Relaxed structures from a DFT study of the fcc Ir(111) / about 10 Å of melt-quenched Ta3SiN2 / fcc Ir(111) junction

They can include metastable forms and reference structures, such as a clean host or a free molecule. Learned potentials proposed many of the starting structures, and made any amorphous part.

The stack (Ir120N18Si9Ta27), relaxed in r2SCAN under constraints:
174
Lattice="9.4182 0 0 -4.7091 8.1564 0 0 0 43" pbc="T T F"
Ir 3.139 0 6.5
Ir 7.849 0 6.5
Ir 0.785 1.359 6.5
Ir 5.494 1.359 6.5
Ir -1.57 2.719 6.5
Ir 3.139 2.719 6.5
Ir 0.785 4.078 6.5
Ir 5.494 4.078 6.5
Ir -1.57 5.438 6.5
Ir 3.139 5.438 6.5
Ir -3.924 6.797 6.5
Ir 0.785 6.797 6.5
Ir 1.57 0 8.72
Ir 6.279 0 8.72
Ir -0.785 1.359 8.72
Ir 3.924 1.359 8.72
Ir 1.57 2.719 8.72
Ir 6.279 2.719 8.72
Ir -0.785 4.078 8.72
Ir 3.924 4.078 8.72
Ir -3.139 5.438 8.72
Ir 1.57 5.438 8.72
Ir -0.785 6.797 8.72
Ir 3.924 6.797 8.72
Ir 0.002 0 10.913
Ir 4.71 0.005 10.914
Ir 2.361 1.349 10.916
Ir 7.061 1.362 10.916
Ir -0.001 2.724 10.923
Ir 4.712 2.713 10.921
Ir 2.364 4.081 10.908
Ir 7.057 4.069 10.907
Ir -0.002 5.433 10.909
Ir 4.716 5.437 10.928
Ir -2.354 6.795 10.92
Ir 2.347 6.795 10.907
Ir 3.13 0.005 13.139
Ir 0.799 1.352 13.118
Ir -1.568 2.727 13.143
Ir 3.139 2.712 13.124
Ir 0.814 4.075 13.129
Ir 5.49 4.062 13.14
Ir -1.57 5.401 13.116
Ir 3.145 5.434 13.143
Ir 0.786 6.782 13.11
Ir 3.148 8.137 13.102
Ir 5.497 1.377 13.158
Ir -3.909 6.797 13.154
Ir 6.221 0.017 15.315
Ir -0.783 1.359 15.28
Ir -0.782 6.81 15.269
Ir 1.566 2.706 15.438
Ir -0.756 4.094 15.399
Ir 3.895 4.056 15.379
Ir -3.102 5.42 15.392
Ir 3.956 6.815 15.388
Ir 1.549 0.012 15.548
Ir 3.923 1.34 15.496
Ir 1.567 5.512 15.489
Ir 6.323 2.728 15.682
Si 7.224 1.042 17.197
Si 3.17 5.64 17.302
Si 5.236 4.097 17.362
Si 0.904 4.265 17.363
Ta -0.225 7.953 17.57
Ta 0.325 1.645 17.657
Ta 3.128 2.585 17.694
Ta -1.662 4.529 17.738
Ta -3.723 6.778 17.678
N -1.639 6.552 18.204
N 6.316 0.066 18.42
N 0.82 0.129 19.021
N 3.855 1.217 19.008
Si 7.933 2.324 19.356
Ta 3.411 7.762 19.439
Ta 4.14 4.976 19.58
Ta 0.566 3.758 20.002
Ta 5.655 1.21 20.101
Ta -1.827 6.897 20.19
Si 0.921 1.117 20.426
N 5.899 5.935 20.437
N -0.796 5.24 20.543
N 2.455 4.384 20.621
N 4.972 3.333 20.689
Ta 3.174 2.384 20.782
Ta 6.903 3.995 20.93
N 2.351 0.384 21.347
Si 1.06 6.999 21.266
N 9.122 0.301 21.382
Si 6.455 1.904 22.442
Ta -0.425 2.28 22.518
Ta 4.085 0.362 22.578
Ta 2.22 4.577 22.624
Ta -3.46 6.891 22.626
Ta 3.025 7.741 22.632
Ta -0.655 5.549 22.705
N 3.288 2.572 22.829
N -2.692 4.958 22.85
N 3.944 5.9 22.989
Ta 4.861 3.926 23.128
N 0.974 2.309 23.968
N 1.042 5.388 24.041
N -1.429 2.721 24.468
N 4.403 0.61 24.585
N 2.643 7.982 24.618
Ta 2.824 2.066 24.815
Ta -2.45 4.731 24.953
Ta -0.263 0.959 25.121
Ta 6.208 1.743 25.086
Ta 0.23 3.877 25.13
Ta 4.193 6.275 25.126
Ta -2.115 7.512 25.088
Ta 0.797 7.063 25.168
Si 4.599 3.755 25.664
Ir 1.6 0.771 27.2
Ir -3.156 6.179 27.183
Ir 6.325 3.442 27.348
Ir 1.625 3.466 27.319
Ir -0.795 4.852 27.307
Ir -0.772 2.09 27.415
Ir 3.936 2.113 27.379
Ir 1.6 6.176 27.394
Ir -0.761 7.539 27.434
Ir 3.957 7.579 27.437
Ir 6.266 0.712 27.459
Ir 3.891 4.924 27.501
Ir 0.033 0.77 29.646
Ir 4.709 0.762 29.631
Ir 2.373 2.088 29.609
Ir 7.079 2.106 29.649
Ir 0.02 3.476 29.616
Ir -2.345 4.828 29.612
Ir 0.009 6.175 29.631
Ir -2.359 7.534 29.627
Ir 4.729 3.478 29.658
Ir 2.353 4.798 29.661
Ir 4.743 6.2 29.664
Ir 2.379 7.526 29.65
Ir 0.808 2.116 31.849
Ir -1.549 3.471 31.845
Ir -1.55 6.188 31.85
Ir 3.16 0.746 31.852
Ir 7.867 0.747 31.858
Ir 5.509 2.111 31.867
Ir 3.158 3.465 31.864
Ir 0.794 4.836 31.867
Ir 5.515 4.834 31.856
Ir 3.153 6.184 31.869
Ir 0.801 7.55 31.864
Ir -3.906 7.558 31.86
Ir 1.588 0.752 34.054
Ir 6.297 0.752 34.054
Ir -0.767 2.111 34.054
Ir 3.942 2.111 34.054
Ir 1.588 3.47 34.054
Ir 6.297 3.47 34.054
Ir -0.767 4.83 34.054
Ir 3.942 4.83 34.054
Ir -3.121 6.189 34.054
Ir 1.588 6.189 34.054
Ir -0.767 7.549 34.054
Ir 3.942 7.549 34.054
Ir 0.018 0.752 36.274
Ir 4.727 0.752 36.274
Ir 2.372 2.111 36.274
Ir 7.082 2.111 36.274
Ir 0.018 3.47 36.274
Ir 4.727 3.47 36.274
Ir -2.337 4.83 36.274
Ir 2.372 4.83 36.274
Ir 0.018 6.189 36.274
Ir 4.727 6.189 36.274
Ir -2.337 7.549 36.274
Ir 2.372 7.549 36.274

The stack (Ir120N18Si9Ta27), relaxed in r2SCAN under constraints:
174
Lattice="9.4182 0 0 -4.7091 8.1564 0 0 0 43" pbc="T T F"
Ir 3.139 0 6.5
Ir 7.849 0 6.5
Ir 0.785 1.359 6.5
Ir 5.494 1.359 6.5
Ir -1.57 2.719 6.5
Ir 3.139 2.719 6.5
Ir 0.785 4.078 6.5
Ir 5.494 4.078 6.5
Ir -1.57 5.438 6.5
Ir 3.139 5.438 6.5
Ir -3.924 6.797 6.5
Ir 0.785 6.797 6.5
Ir 1.57 0 8.72
Ir 6.279 0 8.72
Ir -0.785 1.359 8.72
Ir 3.924 1.359 8.72
Ir 1.57 2.719 8.72
Ir 6.279 2.719 8.72
Ir -0.785 4.078 8.72
Ir 3.924 4.078 8.72
Ir -3.139 5.438 8.72
Ir 1.57 5.438 8.72
Ir -0.785 6.797 8.72
Ir 3.924 6.797 8.72
Ir 4.713 0.001 10.917
Ir 2.366 1.366 10.91
Ir 7.047 1.359 10.911
Ir 0.009 2.717 10.91
Ir 4.711 2.72 10.939
Ir 2.366 4.076 10.911
Ir 7.063 4.073 10.914
Ir 0.002 5.44 10.9
Ir 4.711 5.429 10.918
Ir -2.355 6.804 10.919
Ir 2.347 6.799 10.924
Ir -4.705 8.152 10.914
Ir 3.144 0.01 13.135
Ir 0.8 1.353 13.111
Ir 7.849 2.695 13.09
Ir 0.814 4.07 13.108
Ir -1.583 5.44 13.094
Ir 3.159 5.432 13.13
Ir 0.793 6.788 13.13
Ir 5.488 6.784 13.128
Ir 3.14 8.153 13.117
Ir 5.484 1.371 13.198
Ir 3.158 2.711 13.166
Ir 5.492 4.068 13.179
Ir -0.755 4.127 15.231
Ir 1.579 0.04 15.334
Ir -0.783 6.772 15.335
Ir 6.257 0.039 15.388
Ir 8.642 1.342 15.365
Ir 1.553 2.723 15.361
Ir -3.116 5.42 15.412
Ir 3.782 6.802 15.417
Ir 6.308 2.726 15.497
Ir 1.578 5.406 15.458
Ir 3.932 4.118 15.557
Ir 3.889 1.327 15.748
Si 5.357 6.909 17.036
Si -1.343 3.034 17.194
Si 0.096 7.878 17.267
Si 2.947 2.914 17.373
Ta -0.027 5.318 17.517
Ta 7.446 0.601 17.72
Ta 0.788 1.442 17.654
Ta 5.573 3.838 17.747
Ta 2.96 5.513 17.9
N -1.69 4.371 18.382
N 5.166 5.848 18.482
N 1.739 0.124 18.914
N 5.555 0.71 18.856
Ta 3.483 1.074 19.127
Ta -2.125 6.364 19.098
N 2.886 7.213 19.063
N 1.229 5.049 19.158
Si -0.76 1.986 19.818
Si 6.147 2.191 19.842
Ta 0.949 6.97 19.849
Ta 4.681 7.655 19.823
Ta 2.471 3.555 19.921
Ta -0.502 4.378 20.33
N -0.98 7.435 20.383
Ta 5.036 4.8 20.456
N -2.372 5.18 20.778
N 2.996 1.728 21.037
N -0.096 1.074 21.311
N 4.307 6.379 21.398
N 1.225 3.905 21.624
Ta 7.367 1.757 22.244
Ta 4.485 2.754 22.193
Ta -0.987 8.133 22.187
Si 1.517 7.446 22.395
Ta 1.556 1.909 22.482
Ta 2.843 5.198 22.503
Ta -2.321 4.606 22.74
Ta 4.4 7.771 22.856
Si 0.062 3.983 23.045
N -1.902 6.66 23.222
N 6.065 2.833 23.513
N 3.111 3.353 23.686
N 1.077 0.594 24.096
N 7.762 0.648 24.1
N 4.478 6.042 24.064
Ta -0.033 6.34 24.253
Ta 5.784 1.023 24.742
Ta 4.939 4.116 24.772
Ta 2.828 1.435 24.927
Ta -3.109 6.729 24.908
Ta -0.334 1.983 25.013
Ta 1.721 4.109 25.049
Ta 2.808 6.826 25.078
Si -1.753 4.341 25.361
Ir -0.521 6.691 26.636
Ir 6.583 2.615 26.812
Ir 4.263 1.229 27.126
Ir 1.877 2.552 27.208
Ir -0.391 3.942 27.184
Ir 4.168 3.955 27.19
Ir -2.891 5.345 27.207
Ir -2.792 8.062 27.195
Ir 1.844 8.065 27.229
Ir -0.48 1.191 27.311
Ir 1.891 5.412 27.276
Ir 4.233 6.712 27.267
Ir -1.278 2.62 29.443
Ir 3.439 2.593 29.445
Ir 5.781 3.955 29.421
Ir -1.276 5.33 29.431
Ir -1.252 8.039 29.425
Ir 1.079 1.254 29.486
Ir 5.8 1.277 29.463
Ir 1.092 3.986 29.487
Ir 3.444 5.324 29.46
Ir -3.596 6.701 29.494
Ir 1.04 6.711 29.459
Ir 3.419 8.028 29.493
Ir 2.652 1.248 31.679
Ir 7.365 1.253 31.673
Ir 0.29 2.619 31.678
Ir 4.996 2.61 31.678
Ir -2.067 3.971 31.66
Ir 2.659 3.974 31.677
Ir 0.291 5.332 31.672
Ir 5.012 5.325 31.67
Ir -2.049 6.686 31.676
Ir 2.636 6.684 31.685
Ir -4.412 8.052 31.687
Ir 0.292 8.06 31.672
Ir -0.49 1.252 33.871
Ir 4.219 1.252 33.871
Ir 1.865 2.612 33.871
Ir 6.574 2.612 33.871
Ir -0.49 3.971 33.871
Ir 4.219 3.971 33.871
Ir -2.844 5.331 33.871
Ir 1.865 5.331 33.871
Ir -0.49 6.69 33.871
Ir 4.219 6.69 33.871
Ir -2.844 8.049 33.871
Ir 1.865 8.049 33.871
Ir 1.08 1.252 36.091
Ir 5.789 1.252 36.091
Ir -1.275 2.612 36.091
Ir 3.435 2.612 36.091
Ir 1.08 3.971 36.091
Ir 5.789 3.971 36.091
Ir -1.275 5.331 36.091
Ir 3.435 5.331 36.091
Ir -3.629 6.69 36.091
Ir 1.08 6.69 36.091
Ir -1.275 8.049 36.091
Ir 3.435 8.049 36.091

The stack (Ir120N18Si9Ta27), relaxed in r2SCAN under constraints:
174
Lattice="9.4182 0 0 -4.7091 8.1564 0 0 0 43" pbc="T T F"
Ir 3.139 0 6.5
Ir 7.849 0 6.5
Ir 0.785 1.359 6.5
Ir 5.494 1.359 6.5
Ir -1.57 2.719 6.5
Ir 3.139 2.719 6.5
Ir 0.785 4.078 6.5
Ir 5.494 4.078 6.5
Ir -1.57 5.438 6.5
Ir 3.139 5.438 6.5
Ir -3.924 6.797 6.5
Ir 0.785 6.797 6.5
Ir 1.57 0 8.72
Ir 6.279 0 8.72
Ir -0.785 1.359 8.72
Ir 3.924 1.359 8.72
Ir 1.57 2.719 8.72
Ir 6.279 2.719 8.72
Ir -0.785 4.078 8.72
Ir 3.924 4.078 8.72
Ir -3.139 5.438 8.72
Ir 1.57 5.438 8.72
Ir -0.785 6.797 8.72
Ir 3.924 6.797 8.72
Ir 0.002 0.007 10.919
Ir 2.351 1.363 10.924
Ir 7.075 1.356 10.915
Ir 0.002 2.714 10.906
Ir 4.713 2.714 10.91
Ir -2.349 4.077 10.911
Ir 2.352 4.071 10.918
Ir -0.001 5.43 10.924
Ir 4.705 5.444 10.907
Ir -2.352 6.801 10.916
Ir 2.355 6.799 10.91
Ir 0.001 8.15 10.914
Ir 3.141 0.001 13.139
Ir 5.483 1.332 13.118
Ir -1.547 2.726 13.12
Ir 3.14 2.725 13.139
Ir 5.482 4.089 13.095
Ir -1.563 5.443 13.142
Ir 3.132 5.434 13.123
Ir -3.91 6.792 13.137
Ir 0.781 6.789 13.137
Ir 3.139 8.155 13.144
Ir 0.788 1.378 13.15
Ir 0.803 4.077 13.165
Ir 6.311 2.67 15.229
Ir -3.114 5.425 15.347
Ir 1.542 0.015 15.352
Ir 3.896 1.391 15.357
Ir -0.741 4.052 15.357
Ir 3.904 4.069 15.423
Ir 1.54 5.478 15.419
Ir 3.966 6.849 15.357
Ir 1.562 8.137 15.415
Ir -0.783 6.793 15.523
Ir -0.776 1.368 15.61
Ir 1.576 2.734 15.611
Si 5.663 3.94 17.144
Si 3.157 5.64 17.215
Ta 2.887 0.029 17.583
Ta 6.539 1.446 17.556
Ta -1.669 5.323 17.717
Ta 4.607 7.904 17.721
Ta 0.126 2.742 17.789
Ta 3.468 2.756 17.791
Ta 0.669 6.736 17.868
N 7.502 3.265 18.03
N 4.702 0.75 18.289
N -3.122 6.844 18.344
N 1.727 1.49 18.748
N 0.266 4.711 18.686
Si 2.036 4.509 18.979
Ta 2.892 6.84 19.685
Si 8.084 1.128 19.766
Ta 6.725 3.396 19.884
Ta 5.321 0.647 20.215
Ta -3.297 6.228 20.208
N 0.865 6.787 20.2
Si 1.999 1.243 20.474
Ta -0.616 5.23 20.631
N 3.456 0.409 20.843
N 4.254 6.085 20.838
Ta 3.867 4.101 20.903
N 5.41 2.533 21.296
N 2.421 2.655 21.42
N 1.099 0.086 21.474
Si -0.747 2.945 21.744
Ta 1.312 6.399 22.41
Ta 6.906 1.309 22.54
Ta -1.825 7.391 22.519
Ta 3.939 1.798 22.648
Ta 6.366 4.103 22.607
N 5.071 0.023 22.717
N 2.87 5.019 22.705
Ta 4.567 6.255 22.837
Si 0.252 0.945 22.903
Ta 1.43 3.464 23.075
Si -0.765 5.06 23.336
N -3.69 7.66 23.994
N 5.226 4.814 24.225
N 3.127 2.829 24.265
N 1.858 6.575 24.481
N 6.693 1.179 24.585
Ta -1.185 2.643 24.868
Ta 3.124 4.93 24.946
Ta 0.397 7.914 24.9
Ta 2.052 1.124 24.994
Ta 5.265 2.797 25.049
Ta 3.433 7.866 24.958
Ta -2.7 6.095 25.08
Si 0.525 4.775 25.436
Ir 4.235 1.009 27.017
Ir -0.467 6.41 26.974
Ir -0.446 0.996 27.128
Ir 4.231 6.416 27.104
Ir -2.779 7.758 27.239
Ir 1.894 2.313 27.347
Ir 6.603 2.37 27.304
Ir -0.473 3.674 27.284
Ir 4.231 3.704 27.307
Ir -2.835 5.028 27.342
Ir 1.865 7.788 27.326
Ir 1.902 5.035 27.357
Ir 1.108 0.968 29.507
Ir 5.817 0.977 29.493
Ir -1.23 2.32 29.539
Ir 3.458 2.333 29.512
Ir -1.245 5.051 29.507
Ir 3.47 5.073 29.543
Ir -3.605 6.408 29.505
Ir 1.106 6.419 29.507
Ir -1.237 7.763 29.459
Ir 3.487 7.776 29.474
Ir 1.099 3.692 29.557
Ir 5.807 3.675 29.556
Ir 2.683 0.964 31.728
Ir 7.383 0.963 31.728
Ir 0.321 2.33 31.748
Ir 5.02 2.318 31.742
Ir -2.032 3.691 31.736
Ir 2.677 3.696 31.741
Ir 5.035 5.049 31.738
Ir 0.314 5.063 31.743
Ir -2.027 6.416 31.729
Ir 2.672 6.423 31.73
Ir -4.378 7.77 31.724
Ir 0.318 7.773 31.728
Ir -0.464 0.973 33.929
Ir 4.245 0.973 33.929
Ir 1.89 2.332 33.929
Ir 6.599 2.332 33.929
Ir -0.464 3.692 33.929
Ir 4.245 3.692 33.929
Ir -2.819 5.051 33.929
Ir 1.89 5.051 33.929
Ir -0.464 6.41 33.929
Ir 4.245 6.41 33.929
Ir -2.819 7.77 33.929
Ir 1.89 7.77 33.929
Ir 1.105 0.973 36.149
Ir 5.815 0.973 36.149
Ir -1.249 2.332 36.149
Ir 3.46 2.332 36.149
Ir 1.105 3.692 36.149
Ir 5.815 3.692 36.149
Ir -1.249 5.051 36.149
Ir 3.46 5.051 36.149
Ir -3.604 6.41 36.149
Ir 1.105 6.41 36.149
Ir -1.249 7.77 36.149
Ir 3.46 7.77 36.149

One of the parted halves (Ir48), relaxed in r2SCAN with the first 24 atoms held:
48
Lattice="9.4182 0 0 -4.7091 8.1564 0 0 0 43" pbc="T T F"
Ir 3.139 0 6.5
Ir 7.849 0 6.5
Ir 0.785 1.359 6.5
Ir 5.494 1.359 6.5
Ir -1.57 2.719 6.5
Ir 3.139 2.719 6.5
Ir 0.785 4.078 6.5
Ir 5.494 4.078 6.5
Ir -1.57 5.438 6.5
Ir 3.139 5.438 6.5
Ir -3.924 6.797 6.5
Ir 0.785 6.797 6.5
Ir 1.57 0 8.72
Ir 6.279 0 8.72
Ir -0.785 1.359 8.72
Ir 3.924 1.359 8.72
Ir 1.57 2.719 8.72
Ir 6.279 2.719 8.72
Ir -0.785 4.078 8.72
Ir 3.924 4.078 8.72
Ir -3.139 5.438 8.72
Ir 1.57 5.438 8.72
Ir -0.785 6.797 8.72
Ir 3.924 6.797 8.72
Ir 0.002 0 10.903
Ir 4.712 0 10.904
Ir 2.357 1.359 10.903
Ir 7.067 1.359 10.903
Ir 0.003 2.719 10.903
Ir 4.712 2.718 10.903
Ir -2.352 4.079 10.903
Ir 2.357 4.078 10.904
Ir 0.003 5.438 10.903
Ir 4.712 5.437 10.904
Ir -2.352 6.797 10.903
Ir 2.357 6.797 10.903
Ir 3.139 0 13.083
Ir 0.783 1.359 13.083
Ir 5.494 1.359 13.083
Ir -1.569 2.72 13.083
Ir 3.139 2.718 13.083
Ir 0.785 4.078 13.084
Ir 5.494 4.077 13.083
Ir -1.571 5.437 13.083
Ir 3.138 5.437 13.084
Ir -3.925 6.797 13.083
Ir 0.784 6.798 13.084
Ir 3.139 8.155 13.083

One of the parted halves (Ir72N18Si9Ta27), relaxed in r2SCAN with the first 24 atoms held:
126
Lattice="9.4182 0 0 -4.7091 8.1564 0 0 0 43" pbc="T T F"
Ir 1.588 0.752 34.054
Ir 6.297 0.752 34.054
Ir -0.767 2.111 34.054
Ir 3.942 2.111 34.054
Ir 1.588 3.47 34.054
Ir 6.297 3.47 34.054
Ir -0.767 4.83 34.054
Ir 3.942 4.83 34.054
Ir -3.121 6.189 34.054
Ir 1.588 6.189 34.054
Ir -0.767 7.549 34.054
Ir 3.942 7.549 34.054
Ir 0.018 0.752 36.274
Ir 4.727 0.752 36.274
Ir 2.372 2.111 36.274
Ir 7.082 2.111 36.274
Ir 0.018 3.47 36.274
Ir 4.727 3.47 36.274
Ir -2.337 4.83 36.274
Ir 2.372 4.83 36.274
Ir 0.018 6.189 36.274
Ir 4.727 6.189 36.274
Ir -2.337 7.549 36.274
Ir 2.372 7.549 36.274
Ir 6.254 0.081 15.286
Ir -0.691 1.441 15.344
Ir -0.746 6.861 15.26
Ir 3.948 4.153 15.522
Ir -3.026 5.475 15.533
Ir 4.059 6.899 15.516
Ir 1.632 0.101 15.641
Ir 3.995 1.44 15.553
Ir 1.64 2.792 15.58
Ir -0.685 4.163 15.576
Ir 1.625 5.62 15.593
Ir 6.404 2.773 15.793
Si 7.278 0.905 17.132
Si 3.232 5.705 17.312
Si 5.296 4.097 17.432
Si 0.977 4.337 17.402
Ta -0.214 7.933 17.441
Ta 0.341 1.704 17.663
Ta 3.166 2.601 17.718
Ta -3.674 6.836 17.658
Ta -1.609 4.58 17.797
N -1.622 6.597 18.219
N 6.293 0.059 18.395
N 0.81 0.171 19.015
N 3.863 1.213 18.997
Si 7.934 2.325 19.373
Ta 3.403 7.79 19.433
Ta 4.129 5.007 19.588
Ta 0.595 3.773 19.963
Ta 5.647 1.206 20.072
Ta -1.817 6.92 20.2
Si 0.925 1.132 20.44
N -0.818 5.226 20.489
N 5.902 5.965 20.451
N 2.458 4.391 20.638
N 4.964 3.353 20.707
Ta 3.177 2.396 20.795
Ta 6.891 4.001 20.934
Si 1.067 7.01 21.27
N 9.119 0.315 21.38
N 2.35 0.398 21.354
Si 6.44 1.893 22.429
Ta -0.445 2.292 22.531
Ta 4.087 0.367 22.581
Ta 2.223 4.583 22.632
Ta -3.458 6.888 22.627
Ta 3.031 7.745 22.636
Ta -0.657 5.541 22.69
N 3.286 2.576 22.839
N -2.692 4.956 22.848
N 3.948 5.899 22.992
Ta 4.859 3.923 23.131
N 0.971 2.306 23.968
N 1.036 5.392 24.038
N -1.431 2.72 24.468
N 4.402 0.607 24.589
N 2.642 7.982 24.62
Ta 2.82 2.066 24.82
Ta -2.448 4.729 24.95
Ta -0.264 0.959 25.124
Ta 6.206 1.74 25.084
Ta 0.23 3.88 25.128
Ta 4.196 6.275 25.13
Ta -2.116 7.511 25.09
Ta 0.798 7.061 25.17
Si 4.602 3.755 25.668
Ir 1.6 0.77 27.202
Ir -3.157 6.177 27.182
Ir 6.327 3.441 27.349
Ir 1.625 3.466 27.318
Ir -0.794 4.851 27.306
Ir -0.772 2.089 27.417
Ir 3.936 2.112 27.382
Ir 1.6 6.176 27.393
Ir -0.761 7.538 27.436
Ir 3.958 7.579 27.439
Ir 6.266 0.713 27.459
Ir 3.891 4.923 27.504
Ir 0.034 0.769 29.648
Ir 4.71 0.761 29.632
Ir 2.373 2.088 29.61
Ir 7.079 2.106 29.65
Ir 0.021 3.476 29.617
Ir -2.345 4.827 29.613
Ir 0.009 6.174 29.632
Ir -2.359 7.534 29.628
Ir 4.729 3.477 29.66
Ir 2.353 4.798 29.663
Ir 4.743 6.199 29.666
Ir 2.379 7.525 29.651
Ir 0.808 2.116 31.849
Ir -1.549 3.471 31.846
Ir 3.16 0.746 31.853
Ir 7.867 0.747 31.859
Ir 5.509 2.11 31.867
Ir 3.158 3.465 31.865
Ir 0.795 4.836 31.867
Ir 5.515 4.833 31.857
Ir -1.55 6.188 31.85
Ir 3.154 6.184 31.869
Ir 0.801 7.549 31.864
Ir -3.906 7.558 31.86

One of the parted halves (Ir72N18Si9Ta27), relaxed in r2SCAN with the first 24 atoms held:
126
Lattice="9.4182 0 0 -4.7091 8.1564 0 0 0 43" pbc="T T F"
Ir 3.139 0 6.5
Ir 7.849 0 6.5
Ir 0.785 1.359 6.5
Ir 5.494 1.359 6.5
Ir -1.57 2.719 6.5
Ir 3.139 2.719 6.5
Ir 0.785 4.078 6.5
Ir 5.494 4.078 6.5
Ir -1.57 5.438 6.5
Ir 3.139 5.438 6.5
Ir -3.924 6.797 6.5
Ir 0.785 6.797 6.5
Ir 1.57 0 8.72
Ir 6.279 0 8.72
Ir -0.785 1.359 8.72
Ir 3.924 1.359 8.72
Ir 1.57 2.719 8.72
Ir 6.279 2.719 8.72
Ir -0.785 4.078 8.72
Ir 3.924 4.078 8.72
Ir -3.139 5.438 8.72
Ir 1.57 5.438 8.72
Ir -0.785 6.797 8.72
Ir 3.924 6.797 8.72
Ir 0.002 0.008 10.919
Ir 2.35 1.363 10.923
Ir 7.075 1.356 10.915
Ir 0.002 2.715 10.906
Ir 4.713 2.715 10.91
Ir -2.349 4.078 10.911
Ir 2.352 4.072 10.918
Ir -0.001 5.431 10.923
Ir 4.704 5.445 10.906
Ir -2.353 6.802 10.917
Ir 2.355 6.8 10.91
Ir 0.001 8.15 10.914
Ir 3.14 0.003 13.14
Ir 7.85 0 13.144
Ir 5.483 1.334 13.117
Ir -1.547 2.728 13.119
Ir 3.138 2.726 13.137
Ir 5.481 4.092 13.094
Ir -1.562 5.445 13.141
Ir 3.132 5.435 13.122
Ir -3.912 6.795 13.139
Ir 0.78 6.791 13.138
Ir 0.787 1.381 13.151
Ir 0.804 4.079 13.166
Ir 6.309 2.676 15.227
Ir -3.113 5.43 15.344
Ir 1.538 0.02 15.355
Ir 3.896 1.396 15.353
Ir -0.741 4.057 15.355
Ir 3.902 4.071 15.418
Ir 1.542 5.481 15.42
Ir 3.962 6.85 15.362
Ir 1.563 8.14 15.416
Ir -0.783 6.798 15.521
Ir -0.777 1.371 15.611
Ir 1.577 2.737 15.616
Si 5.659 3.959 17.141
Si 3.163 5.634 17.226
Ta 6.539 1.47 17.549
Ta 2.883 0.046 17.58
Ta -1.66 5.332 17.711
Ta 4.594 7.894 17.725
Ta 0.136 2.741 17.792
Ta 3.475 2.775 17.804
Ta 0.679 6.749 17.871
N 7.512 3.279 18.022
N 4.701 0.771 18.266
N -3.124 6.853 18.338
N 0.279 4.717 18.678
N 1.745 1.513 18.763
Si 2.043 4.528 18.995
Si 8.101 1.14 19.761
Ta 2.891 6.872 19.754
Ta 6.767 3.39 19.888
Ta 5.304 0.667 20.187
Ta -3.236 6.241 20.213
N 0.837 6.81 20.157
Si 2.014 1.251 20.482
Ta -0.576 5.201 20.636
N 3.457 0.395 20.842
N 4.321 6.042 20.779
Ta 3.904 4.082 20.901
N 5.444 2.516 21.297
N 2.454 2.656 21.429
N 1.116 0.087 21.483
Si -0.718 2.93 21.769
Ta 1.357 6.402 22.34
Ta 6.943 1.24 22.459
Ta -1.801 7.383 22.529
Ta 6.381 4.08 22.615
N 5.083 0.003 22.719
Ta 3.972 1.79 22.663
N 2.908 5.027 22.699
Ta 4.586 6.257 22.804
Si 0.299 0.924 22.922
Ta 1.476 3.475 23.074
Si -0.749 5.035 23.332
N -3.629 7.66 23.982
N 5.273 4.828 24.239
N 3.175 2.843 24.272
N 6.744 1.176 24.508
N 1.764 6.484 24.486
Ta -1.109 2.601 24.827
Ta 0.413 7.968 24.922
Ta 3.221 4.905 24.98
Ta 3.417 7.826 24.957
Ta 2.048 1.196 25.069
Ta 5.31 2.782 25.051
Ta -2.714 6.108 25.163
Si 0.67 5.102 25.362
Ir -0.308 1.076 26.928
Ir 4.309 1.079 26.979
Ir -0.368 3.758 27.029
Ir -0.392 6.504 26.973
Ir 4.349 6.489 27.009
Ir 6.755 2.441 27.122
Ir 4.327 3.782 27.209
Ir -2.721 7.833 27.164
Ir 1.98 7.872 27.184
Ir 1.979 2.428 27.271
Ir -2.753 5.068 27.332
Ir 2.028 5.129 27.269
